Relaxed surfaces of SnMoO4 (I41md)

Miller indices refer to the conventional cell with roughly a = 6.7 Å, c = 6.5 Å. A slab's termination, or an adsorbate's site, needn't be the most stable one. Unless it was free, the lattice is the bulk crystal's, which may come from another functional.

A (110) slab with C added as an adsorbate (1 C, 4 Mo, 16 O and 4 Sn atoms, net moment 3.7 μB), relaxed in RPBE with the first 16 atoms held:
25
Lattice="5.7824 0 0 -2.1316 5.3751 0 0 0 24.6472" pbc="T T F"
O 4.011 1.2 6.082
O -1.613 5.068 6.204
Sn 2.235 2.572 7.085
Mo 5.176 0.521 7.198
O 0.288 1.9 8.098
O 2.198 4.63 8.278
O 3.311 1.83 8.816
O -0.551 4.635 9.012
Mo 3.067 0.029 9.893
Sn -0.86 2.759 9.869
O 4.833 0.83 10.705
O 0.968 3.538 10.805
O 2.034 0.85 11.342
O 3.767 3.518 11.442
Sn 0.205 0.072 12.278
Mo 2.001 2.717 12.254
O 0.556 1.898 13.158
O 2.382 4.627 13.567
O -0.679 4.247 13.733
O 3.186 2.078 13.84
C -0.558 4.657 15.016
Sn 3.487 0.341 15.134
Mo 3.712 3.459 15.198
O 4.272 1.964 16.187
O 2.466 4.249 16.249

A (110) slab with C added as an adsorbate (1 C, 4 Mo, 16 O and 4 Sn atoms, net moment 1.9 μB), relaxed in RPBE with the first 16 atoms held:
25
Lattice="5.7824 0 0 -2.1316 5.3751 0 0 0 24.6472" pbc="T T F"
O 4.011 1.2 6.082
O -1.613 5.068 6.204
Sn 2.235 2.572 7.085
Mo 5.176 0.521 7.198
O 0.288 1.9 8.098
O 2.198 4.63 8.278
O 3.311 1.83 8.816
O -0.551 4.635 9.012
Mo 3.067 0.029 9.893
Sn -0.86 2.759 9.869
O 4.833 0.83 10.705
O 0.968 3.538 10.805
O 2.034 0.85 11.342
O 3.767 3.518 11.442
Sn 0.205 0.072 12.278
Mo 2.001 2.717 12.254
O 0.495 2.014 13.094
O 2.141 4.512 13.318
O 3.164 1.629 13.557
O -1.077 4.572 14.057
Mo 3.348 3.269 14.583
Sn 0.724 5.33 15.044
O 2.126 3.661 15.839
C 4.561 2.401 16.027
O -0.56 2.055 16.914

A (110) slab (4 Mo, 16 O and 4 Sn atoms, net moment 3.7 μB), relaxed in RPBE with the first 16 atoms held:
24
Lattice="5.7824 0 0 -2.1316 5.3751 0 0 0 24.6472" pbc="T T F"
O 4.011 1.2 6.082
O -1.613 5.068 6.204
Sn 2.235 2.572 7.085
Mo 5.176 0.521 7.198
O 0.288 1.9 8.098
O 2.198 4.63 8.278
O 3.311 1.83 8.816
O -0.551 4.635 9.012
Mo 3.067 0.029 9.893
Sn -0.86 2.759 9.869
O 4.833 0.83 10.705
O 0.968 3.538 10.805
O 2.034 0.85 11.342
O 3.767 3.518 11.442
Sn 0.205 0.072 12.278
Mo 2.001 2.717 12.254
O 0.519 1.947 13.14
O 2.242 4.518 13.329
O 3.271 1.941 13.862
O -0.779 4.584 14.057
Mo 4.108 3.203 14.951
Sn 1.173 5.256 15.066
O -0.555 2.374 15.951
O 2.932 3.879 16.061

A (110) slab with H added as an adsorbate (1 H, 4 Mo, 16 O and 4 Sn atoms, net moment 1.7 μB), relaxed in RPBE with the first 16 atoms held:
25
Lattice="5.7824 0 0 -2.1316 5.3751 0 0 0 24.6472" pbc="T T F"
O 4.011 1.2 6.082
O -1.613 5.068 6.204
Sn 2.235 2.572 7.085
Mo 5.176 0.521 7.198
O 0.288 1.9 8.098
O 2.198 4.63 8.278
O 3.311 1.83 8.816
O -0.551 4.635 9.012
Mo 3.067 0.029 9.893
Sn -0.86 2.759 9.869
O 4.833 0.83 10.705
O 0.968 3.538 10.805
O 2.034 0.85 11.342
O 3.767 3.518 11.442
Sn 0.205 0.072 12.278
Mo 2.001 2.717 12.254
O 0.523 2.037 13.088
O 2.156 4.547 13.331
O 3.17 1.61 13.556
O -1.069 4.478 14.054
Mo 3.361 3.25 14.511
Sn 0.849 5.359 15.121
O 4.491 1.994 15.683
O 2.23 3.572 15.834
H 4.602 2.278 16.605

A (110) slab with O added as an adsorbate (4 Mo, 17 O and 4 Sn atoms, net moment 1.8 μB), relaxed in RPBE with the first 16 atoms held:
25
Lattice="5.7824 0 0 -2.1316 5.3751 0 0 0 24.6472" pbc="T T F"
O 4.011 1.2 6.082
O -1.613 5.068 6.204
Sn 2.235 2.572 7.085
Mo 5.176 0.521 7.198
O 0.288 1.9 8.098
O 2.198 4.63 8.278
O 3.311 1.83 8.816
O -0.551 4.635 9.012
Mo 3.067 0.029 9.893
Sn -0.86 2.759 9.869
O 4.833 0.83 10.705
O 0.968 3.538 10.805
O 2.034 0.85 11.342
O 3.767 3.518 11.442
Sn 0.205 0.072 12.278
Mo 2.001 2.717 12.254
O 0.408 2.036 12.91
O 2.067 4.413 12.953
O 3.069 1.944 13.504
O -1.259 4.981 14.296
Sn 2.664 1.197 15.562
Mo 3.709 4.511 15.895
O 1.956 4.882 15.884
O 4.019 2.798 16.303
O 0.835 0.103 17.101

A (110) slab with O added as an adsorbate (4 Mo, 17 O and 4 Sn atoms, net moment 2.8 μB), relaxed in RPBE with the first 16 atoms held:
25
Lattice="5.7824 0 0 -2.1316 5.3751 0 0 0 24.6472" pbc="T T F"
O 4.011 1.2 6.082
O -1.613 5.068 6.204
Sn 2.235 2.572 7.085
Mo 5.176 0.521 7.198
O 0.288 1.9 8.098
O 2.198 4.63 8.278
O 3.311 1.83 8.816
O -0.551 4.635 9.012
Mo 3.067 0.029 9.893
Sn -0.86 2.759 9.869
O 4.833 0.83 10.705
O 0.968 3.538 10.805
O 2.034 0.85 11.342
O 3.767 3.518 11.442
Sn 0.205 0.072 12.278
Mo 2.001 2.717 12.254
O 0.448 1.989 13.032
O 2.012 4.597 13.066
O 3.145 2.258 13.642
O -0.955 4.561 13.902
Sn 1.065 5.105 14.956
Mo 4.185 3.158 15.196
O 4.224 1.424 15.822
O 2.822 3.955 15.95
O -0.061 3.63 16.077

A (110) slab with CO added as an adsorbate (1 C, 4 Mo, 17 O and 4 Sn atoms, net moment 3.7 μB), relaxed in RPBE with the first 16 atoms held:
26
Lattice="5.7824 0 0 -2.1316 5.3751 0 0 0 24.6472" pbc="T T F"
O 4.011 1.2 6.082
O -1.613 5.068 6.204
Sn 2.235 2.572 7.085
Mo 5.176 0.521 7.198
O 0.288 1.9 8.098
O 2.198 4.63 8.278
O 3.311 1.83 8.816
O -0.551 4.635 9.012
Mo 3.067 0.029 9.893
Sn -0.86 2.759 9.869
O 4.833 0.83 10.705
O 0.968 3.538 10.805
O 2.034 0.85 11.342
O 3.767 3.518 11.442
Sn 0.205 0.072 12.278
Mo 2.001 2.717 12.254
O 0.519 1.947 13.138
O 2.242 4.516 13.329
O 3.268 1.945 13.865
O -0.782 4.585 14.061
Mo 4.106 3.205 14.955
Sn 1.17 5.255 15.068
O -0.554 2.375 15.952
O 2.933 3.878 16.07
C 1.354 1.003 18.794
O 0.696 1.481 19.592

A (110) slab with CO added as an adsorbate (1 C, 4 Mo, 17 O and 4 Sn atoms, net moment 3.8 μB), relaxed in RPBE with the first 16 atoms held:
26
Lattice="5.7824 0 0 -2.1316 5.3751 0 0 0 24.6472" pbc="T T F"
O 4.011 1.2 6.082
O -1.613 5.068 6.204
Sn 2.235 2.572 7.085
Mo 5.176 0.521 7.198
O 0.288 1.9 8.098
O 2.198 4.63 8.278
O 3.311 1.83 8.816
O -0.551 4.635 9.012
Mo 3.067 0.029 9.893
Sn -0.86 2.759 9.869
O 4.833 0.83 10.705
O 0.968 3.538 10.805
O 2.034 0.85 11.342
O 3.767 3.518 11.442
Sn 0.205 0.072 12.278
Mo 2.001 2.717 12.254
O 2.002 4.45 13.18
O 0.289 2.525 13.752
O 3.128 1.92 13.891
Sn 0.673 5.05 14.688
Mo 4.671 2.199 14.879
O 4.733 0.655 15.745
O -1.243 3.498 16.01
O 1.855 3.017 18.002
C 2.574 3.614 18.717
O 3.283 4.207 19.439

A (110) slab with N added as an adsorbate (4 Mo, 1 N, 16 O and 4 Sn atoms, net moment 2.9 μB), relaxed in RPBE with the first 16 atoms held:
25
Lattice="5.7824 0 0 -2.1316 5.3751 0 0 0 24.6472" pbc="T T F"
O 4.011 1.2 6.082
O -1.613 5.068 6.204
Sn 2.235 2.572 7.085
Mo 5.176 0.521 7.198
O 0.288 1.9 8.098
O 2.198 4.63 8.278
O 3.311 1.83 8.816
O -0.551 4.635 9.012
Mo 3.067 0.029 9.893
Sn -0.86 2.759 9.869
O 4.833 0.83 10.705
O 0.968 3.538 10.805
O 2.034 0.85 11.342
O 3.767 3.518 11.442
Sn 0.205 0.072 12.278
Mo 2.001 2.717 12.254
O 0.405 1.981 12.993
O 2.19 4.749 13.287
O 3.023 1.985 13.61
O -0.703 4.524 13.695
Sn 3.92 0.643 14.992
Mo -0.924 4.172 15.428
O 4.639 2.384 15.881
O 3.443 5.18 15.94
N 0.518 4.907 16.173

A (110) slab (4 Mo, 16 O and 4 Sn atoms, net moment 2 μB), relaxed in RPBE with the first 16 atoms held:
24
Lattice="5.7824 0 0 -2.1316 5.3751 0 0 0 24.6472" pbc="T T F"
O 4.011 1.2 6.082
O -1.613 5.068 6.204
Sn 2.235 2.572 7.085
Mo 5.176 0.521 7.198
O 0.288 1.9 8.098
O 2.198 4.63 8.278
O 3.311 1.83 8.816
O -0.551 4.635 9.012
Mo 3.067 0.029 9.893
Sn -0.86 2.759 9.869
O 4.833 0.83 10.705
O 0.968 3.538 10.805
O 2.034 0.85 11.342
O 3.767 3.518 11.442
Sn 0.205 0.072 12.278
Mo 2.001 2.717 12.254
O 0.393 2.005 12.95
O 2.123 4.638 13.163
O 3.011 2.016 13.642
O -0.909 4.64 14
Sn 3.512 0.362 14.88
Mo -1.032 3.756 15.591
O 4.979 2.007 15.732
O 3.402 4.288 16.51

A (110) slab with OH added as an adsorbate (1 H, 4 Mo, 17 O and 4 Sn atoms, net moment 3 μB), relaxed in RPBE with the first 16 atoms held:
26
Lattice="5.7823 0 0 -2.131 5.3753 0 0 0 24.6467" pbc="T T F"
O 4.009 1.199 6.081
O -1.613 5.068 6.201
Sn 2.235 2.572 7.085
Mo 5.176 0.521 7.196
O 0.288 1.9 8.097
O 2.199 4.631 8.278
O 3.31 1.831 8.817
O -0.549 4.635 9.011
Mo 3.067 0.03 9.893
Sn -0.86 2.76 9.868
O 4.833 0.831 10.705
O 0.968 3.539 10.805
O 2.034 0.851 11.342
O 3.767 3.519 11.442
Sn 0.205 0.072 12.278
Mo 2.001 2.717 12.254
O 0.448 1.972 13.032
O 2.05 4.603 13.07
O 3.118 2.177 13.722
O -1.014 4.528 13.932
Sn 1.034 5.327 14.872
Mo 4.181 3.322 15.233
O 4.696 1.424 15.68
O 2.726 3.888 15.993
O -0.322 3.789 16.341
H -0.508 1.307 16.451

A (110) slab with CO added as an adsorbate (1 C, 4 Mo, 17 O and 4 Sn atoms, net moment 3.8 μB), relaxed in RPBE with the first 16 atoms held:
26
Lattice="5.7823 0 0 -2.131 5.3753 0 0 0 24.6467" pbc="T T F"
O 4.009 1.199 6.081
O -1.613 5.068 6.201
Sn 2.235 2.572 7.085
Mo 5.176 0.521 7.196
O 0.288 1.9 8.097
O 2.199 4.631 8.278
O 3.31 1.831 8.817
O -0.549 4.635 9.011
Mo 3.067 0.03 9.893
Sn -0.86 2.76 9.868
O 4.833 0.831 10.705
O 0.968 3.539 10.805
O 2.034 0.851 11.342
O 3.767 3.519 11.442
Sn 0.205 0.072 12.278
Mo 2.001 2.717 12.254
O 2.061 4.382 13.333
O 0.224 2.508 13.484
O 3.094 1.789 13.93
Mo 4.654 2.444 14.683
Sn 1.208 5.013 15.118
O -1.334 3.955 15.526
O 4.963 1.14 15.853
O 1.577 2.199 18.112
C 0.808 1.612 18.78
O 0.047 1.028 19.456

A (101) slab (12 Mo, 48 O and 12 Sn atoms, net moment 18 μB), relaxed in r2SCAN with the first 32 atoms held:
72
Lattice="5.6846 0 0 -2.0693 10.7791 0 0 0 28.4156" pbc="T T F"
O 4.787 3.444 11.902
O 0.91 8.833 11.902
O 4.287 0.573 12.169
Sn 3.1 2.23 12.164
O 1.907 3.882 12.169
O 0.41 5.963 12.169
Sn -0.777 7.62 12.164
O 3.715 9.272 12.169
O 1.445 1.039 12.431
O 3.252 6.429 12.431
Mo 0.257 4.274 13.319
Mo 2.065 9.664 13.319
O 2.942 2.116 14.212
O -0.935 7.506 14.212
O 0.137 2.571 14.449
O 4.289 4.702 14.449
O 1.945 7.961 14.449
O 0.412 10.092 14.449
Mo 1.292 0.929 14.471
Mo 3.099 6.319 14.471
O 1.447 5.13 14.69
O 3.254 10.519 14.69
Sn 4.135 2.974 15.623
Sn 0.258 8.364 15.623
O 1.172 0.843 16.514
O 2.98 6.233 16.514
O 3.976 1.281 16.781
O 2.479 3.362 16.781
Sn 1.293 5.019 16.776
O 0.099 6.671 16.781
O -1.398 8.752 16.781
Sn 3.1 10.409 16.776
O 0.739 0.686 7.423
Sn 0.776 4.916 7.473
O 4.26 5.945 7.466
O 3.463 0.904 7.691
O 3.963 8.555 7.69
Sn 2.812 10.191 7.708
O 1.942 3.108 7.818
O 4.909 3.41 7.984
O 1.158 8.926 7.978
Mo 1.978 1.508 8.501
Mo 3.853 7.028 8.752
O 0.676 4.841 9.604
Mo 4.806 3.527 9.727
O 2.2 7.235 9.746
O 2.663 10.148 9.702
Mo 0.983 9.011 9.807
O -0.146 10.617 9.849
O 0.453 1.94 9.868
O 3.693 5.145 9.902
O 3.23 2.331 10.074
O -0.607 7.693 10.059
Sn 0.265 0.241 11.039
Sn 2.028 5.547 10.999
O -0.356 3.829 17.02
O 1.447 9.22 17.046
Mo 2.338 1.685 17.981
Mo 4.177 7.092 17.968
O 1.105 4.882 18.822
O 2.916 10.287 18.831
Mo -0.596 3.661 18.966
O 2.51 7.498 19.02
O 0.134 10.755 19.038
O 0.69 2.111 19.077
O 4.045 5.389 19.067
O -0.274 7.974 19.102
O 3.558 2.57 19.161
Mo 1.265 9.095 19.206
Sn 2.281 5.769 20.25
Sn 0.494 0.325 20.292
O 1.487 9.22 20.881

A (110) slab (6 Mo, 24 O and 6 Sn atoms, net moment 8 μB), relaxed in r2SCAN:
36
Lattice="5.6846 0 0 -2.0693 5.2946 0 0 0 29.1547" pbc="T T F"
O 3.993 1.138 7.428
O -1.52 4.966 7.567
Sn 2.131 2.532 8.351
Mo 5.108 0.466 8.554
O 0.276 1.888 9.436
O 2.107 4.487 9.556
O 3.216 1.802 9.994
O -0.679 4.572 10.195
Sn -0.924 2.719 11.044
Mo 2.909 0.005 11.067
O 4.65 0.838 11.885
O 0.783 3.461 11.986
O 1.839 0.84 12.492
O 3.565 3.485 12.493
Sn 0.106 0.039 13.393
Mo 1.92 2.683 13.413
O 0.263 1.9 14.319
O 2.063 4.524 14.303
O 3.106 1.9 14.836
O -0.779 4.524 14.851
Mo -0.923 2.683 15.742
Sn 2.949 0.039 15.762
O 4.681 0.84 16.662
O 0.723 3.485 16.662
O 3.625 3.461 17.169
O 1.807 0.838 17.269
Mo 0.066 0.005 18.088
Sn 1.918 2.719 18.111
O 2.164 4.572 18.959
O 0.374 1.802 19.161
O -0.735 4.487 19.598
O 3.119 1.888 19.719
Mo 2.266 0.466 20.601
Sn -0.711 2.532 20.804
O 1.323 4.966 21.588
O 1.15 1.138 21.727

A (100) slab (8 Mo, 32 O and 8 Sn atoms, net moment 16 μB), relaxed in r2SCAN:
48
Lattice="6.4112 0 0 0 6.6391 0 0 0 27.1639" pbc="T T F"
O 3.306 3.32 7.315
O 6.361 3.32 7.328
Mo 4.798 3.32 8.302
O 1.604 1.269 8.432
O 4.841 1.276 8.414
O 1.604 5.37 8.432
O 4.841 5.364 8.414
Sn 1.58 3.32 8.584
Sn 0.016 0 8.687
Mo 3.242 0 8.699
O 3.217 3.32 9.826
O 6.329 3.32 9.882
O 3.182 0 10.651
O 6.403 0 10.667
O 1.572 2.011 11.897
O 4.809 2.031 11.909
Sn 3.206 3.32 11.856
Mo 6.405 3.32 11.866
O 1.572 4.629 11.897
O 4.809 4.609 11.909
Mo 1.607 0 11.976
Sn 4.813 0 11.993
O 0.019 0 13.247
O 3.181 0 13.274
O 3.224 3.32 13.917
O 6.386 3.32 13.89
Sn 1.607 3.32 15.171
Mo 4.813 3.32 15.188
Sn 0 0 15.308
Mo 3.199 0 15.298
O 1.603 1.289 15.254
O 4.777 1.309 15.267
O 4.777 5.33 15.267
O 1.603 5.35 15.254
O 3.197 3.32 16.497
O 6.388 3.32 16.513
O 0.012 0 17.338
O 3.123 0 17.282
Mo 0.036 3.32 18.465
Sn 3.222 3.32 18.477
Sn 4.785 0 18.58
O 4.81 2.05 18.732
O 4.81 4.589 18.732
O 1.636 2.044 18.75
O 1.636 4.595 18.75
Mo 1.592 0 18.862
O 0.101 0 19.849
O 3.156 0 19.835

A (101) slab (6 Mo, 24 O and 6 Sn atoms, net moment 10 μB), relaxed in r2SCAN with the first 12 atoms held:
36
Lattice="5.6846 0 0 -1.8077 5.3896 0 0 0 27.4824" pbc="T T F"
Sn 1.811 2.786 11.902
O 4.774 0.655 12.792
O 1.97 1.093 13.059
O 3.467 3.174 13.059
Sn -1.031 4.831 13.055
O 0.625 3.64 13.322
Mo 3.62 1.485 14.209
O -0.872 4.717 15.102
O -0.412 1.913 15.339
O 1.932 5.172 15.339
Mo 0.778 3.53 15.362
O 2.43 2.341 15.581
Sn 5.648 0.026 7.205
O 1.215 3.215 8.192
O 1.727 0.364 8.324
O 4.081 3.636 8.324
Sn 2.802 2.074 8.6
O 4.484 0.863 8.691
Mo 0.076 4.035 9.501
O 3.039 1.903 10.565
Mo 4.703 0.706 10.737
O 0.16 2.371 10.687
O 1.68 4.484 10.687
O -1.146 4.913 10.917
Sn 5.452 0.168 16.508
O 0.836 3.488 17.393
O 1.408 0.564 17.655
Sn 2.493 2.296 17.703
O 3.79 3.875 17.655
O 4.209 1.062 17.848
Mo -0.308 4.311 18.988
O 2.769 2.097 19.714
Mo 4.284 1.007 19.783
O -0.367 2.669 19.765
O 1.23 4.889 19.765
O -1.58 5.226 19.933

A (301) slab (10 Mo, 40 O and 10 Sn atoms, net moment 18 μB), relaxed in r2SCAN with the first 23 atoms held:
60
Lattice="6.6391 0 0 -3.3196 10.1736 0 0 0 25.3708" pbc="T T F"
O 0 6.73 10.777
Mo 0 1.727 11.115
O 2.007 1.756 11.105
O 4.632 1.756 11.105
O 3.32 6.933 11.474
Sn 3.32 0.213 11.637
O 0 3.656 11.805
O -1.282 8.866 12.162
O 1.282 8.866 12.162
Sn 3.32 8.872 12.16
O 3.32 3.926 12.479
Mo 0 7.355 12.684
O 0 0.67 12.869
Mo 3.32 5.84 13.207
O -1.313 5.87 13.197
O 1.313 5.87 13.197
O 3.32 0.872 13.566
Sn 0 4.326 13.729
O 3.32 7.769 13.897
O 1.282 2.806 14.254
Sn 3.32 2.811 14.252
O 5.357 2.806 14.254
O 0 8.04 14.571
Sn 0 2.216 7.372
O 0 8.776 7.382
O 1.33 0.564 7.748
O 5.31 0.564 7.748
Sn 3.32 0.601 8.19
O 0 5.885 8.332
Mo 3.32 9.306 8.536
O 3.32 2.522 8.716
O -2.047 7.691 8.838
Mo 0 7.659 8.777
O 2.047 7.691 8.838
O 0 2.81 9.356
Sn 3.32 6.282 9.607
O 0 9.589 9.783
O 2.047 4.735 9.961
O 4.592 4.735 9.961
Sn 0 4.759 10.067
O 3.32 9.974 10.366
Mo 3.32 3.196 10.529
Mo 0 1.359 14.954
O 3.32 4.776 14.985
O -2.062 10.007 15.467
O 2.062 10.007 15.467
Mo 0 10.066 15.51
O 0 5.069 15.626
Sn 3.32 8.4 15.762
O 3.32 1.632 15.968
Sn 0 7.01 16.41
O 0 2.302 16.52
O -2.068 6.994 16.503
O 2.068 6.994 16.503
Mo 3.32 5.248 16.839
O 0 9.001 16.959
Mo 0 4.115 17.361
O 1.962 4.257 17.461
O 4.677 4.257 17.461
O 0 5.874 18.074

A (112) slab (8 Mo, 32 O and 8 Sn atoms, net moment 12 μB), relaxed in r2SCAN with the first 20 atoms held:
48
Lattice="5.6846 0 0 0 9.3891 0 0 0 25.1274" pbc="T T F"
O 2.705 3.275 10.942
O 5.547 8.461 10.942
O 5.585 3.788 10.959
O 2.743 7.948 10.959
Sn 1.55 0 11.767
Sn 4.392 2.347 11.767
Mo 1.551 4.695 11.768
Mo 4.393 7.042 11.768
O 3.203 5.623 12.543
O 0.361 6.114 12.543
O 3.205 0.906 12.585
O 0.363 1.441 12.585
O 4.551 3.254 13.607
O 1.67 3.766 13.59
O 4.513 7.97 13.59
O 1.708 8.483 13.607
Mo 3.358 0 14.416
Mo 0.516 2.347 14.416
Sn 3.357 4.695 14.414
Sn 0.515 7.042 14.414
O 5.593 1.001 7.538
O 2.751 1.346 7.538
O 3.873 3.69 8.339
O 1.03 8.046 8.339
O 1.159 3.337 8.438
O 4.002 8.399 8.438
Mo 2.646 2.354 8.86
Mo 5.488 9.382 8.86
Sn 5.419 4.583 9.175
Sn 2.576 7.153 9.175
O 1.378 0.941 9.884
O 4.22 1.406 9.884
O 1.374 5.646 9.858
O 4.217 6.09 9.858
O 5.007 0.936 15.18
O 2.165 1.411 15.18
O 5.014 5.608 15.207
O 2.172 6.129 15.207
O 0.62 3.289 16.244
O 3.462 8.447 16.244
O 3.558 3.844 16.271
O 0.715 7.892 16.271
Mo 5.278 4.876 17.023
Mo 2.435 6.86 17.023
Sn 2.366 2.401 17.082
Sn 5.208 9.336 17.082
O 1.149 5.588 17.772
O 3.991 6.149 17.772

A (312) slab (12 Mo, 48 O and 12 Sn atoms, net moment 18 μB), relaxed in r2SCAN with the first 30 atoms held:
72
Lattice="5.6846 0 0 1.546 14.1523 0 0 0 26.8301" pbc="T T F"
O 2.68 7.007 11.081
O 6.333 14.111 11.086
O 1.907 0.286 11.481
O 5.56 7.36 11.453
O 4.027 9.375 12.148
O 0.41 2.253 12.159
O 1.185 9.701 12.515
O 3.252 2.608 12.559
Mo 0.257 0.282 12.696
Sn 4.908 3.821 12.695
Sn 3.873 7.359 12.695
Mo 2.838 10.896 12.696
O 0.91 5.054 12.842
O 4.488 12.103 12.837
O 3.715 5.381 13.237
O 1.683 12.456 13.209
O 4.289 0.318 13.904
O 2.218 7.348 13.915
O 1.447 0.644 14.271
O 5.06 7.703 14.315
Mo 3.099 1.839 14.452
Mo 2.065 5.377 14.452
Sn 1.031 8.916 14.451
Sn 5.681 12.454 14.451
O 4.749 3.046 14.593
O 2.718 10.149 14.598
O 1.945 3.399 14.966
O 5.522 10.476 14.993
O 6.097 5.413 15.66
O 4.025 12.444 15.672
Sn 1.069 2.609 7.361
Sn 5.797 6.239 7.36
O 5.096 0.618 7.522
O 2.637 4.061 7.767
O 5.444 4.217 7.93
O 4.031 6.286 8.548
O 1.246 6.573 9.039
Mo 3.819 4.329 9.066
Sn 1.803 11.392 9.118
O 4.769 13.732 9.128
Mo 4.697 0.766 9.173
O 0.794 1.921 9.337
Sn 2.906 7.815 9.31
O 4.527 8.969 9.362
O 3.709 2.339 9.616
O 1.613 9.337 9.559
O 2.262 4.287 10.435
O 5.812 11.264 10.404
O 5.034 4.608 10.734
O 2.973 11.651 10.806
Sn 2.024 2.276 10.924
Mo 1.017 5.787 10.939
Mo 5.648 9.327 10.877
Sn 4.636 12.857 10.941
O 3.343 5.926 15.768
O 6.88 12.936 16.003
Sn 5.91 3.43 16.146
Mo 4.895 7.015 16.129
O 6.464 7.981 16.308
Sn 2.945 14.025 16.306
O 2.98 1.185 16.44
Mo 3.843 10.434 16.388
O 3.906 8.637 16.602
O 0.303 1.522 17.02
O 2.334 10.783 17.262
O 4.394 3.425 17.427
O 5.137 10.959 17.568
Mo 6.655 12.284 17.821
Mo 4.189 1.589 17.952
O 2.583 13.206 18.121
O 5.654 13.696 18.271
O 3.846 1.861 19.561

A (310) slab (10 Mo, 40 O and 10 Sn atoms, net moment 13.3 μB), relaxed in r2SCAN with the first 28 atoms held:
60
Lattice="6.4112 0 0 -3.2056 10.4974 0 0 0 27.1475" pbc="T T F"
Mo 0.008 6.298 11.293
Sn 3.212 6.298 11.293
O 0.012 9.853 11.46
O 3.182 9.863 11.489
O 1.58 5.053 11.709
O 4.821 5.083 11.699
Mo 1.611 3.149 12.343
Sn 4.815 3.149 12.343
O 1.58 1.245 12.978
O 4.821 1.216 12.988
O -0.023 6.933 13.197
O 3.218 6.943 13.227
Mo 0.008 0 13.393
Sn 3.212 0 13.393
O 0.012 3.555 13.559
O 3.182 3.564 13.588
O -1.626 9.252 13.808
O 1.615 9.281 13.798
Mo -1.595 7.348 14.443
Sn 1.609 7.348 14.443
O -1.626 5.444 15.077
O 1.615 5.415 15.087
O -0.023 0.635 15.297
O 3.218 0.644 15.326
Sn 0.007 4.199 15.492
Mo 3.214 4.199 15.492
O -0.023 7.763 15.688
O 3.218 7.753 15.659
O 2.691 1.115 8.416
O 4.758 3.258 8.431
O 1.931 9.09 8.888
Sn 0.091 2.172 9.007
O 1.971 3.625 8.95
Mo 3.311 2.524 9.181
O 0.024 5.856 9.661
O 4.792 0.988 9.983
Sn -1.557 9.349 9.999
Mo 1.65 9.688 10.442
O -1.602 7.531 10.931
O 3.205 2.718 11.115
O 0.074 2.788 11.09
O 1.563 7.606 11.061
O 1.622 2.964 15.846
O 4.767 2.98 15.834
Sn 1.6 0.865 16.48
Mo 4.803 1.161 16.635
O -1.625 9.54 17.316
O 1.597 9.724 17.365
O 0.106 4.497 17.537
O 3.084 4.488 17.456
Sn 3.204 8.293 17.557
O 2.991 1.735 17.745
O 0.22 1.751 17.731
Mo 0.076 8.441 17.969
O -1.567 7.099 18.073
O 1.585 7.278 18.146
Mo 1.619 3.236 18.166
Sn 4.843 5.103 18.768
O -0.1 8.987 19.533
O 1.641 3.509 19.809
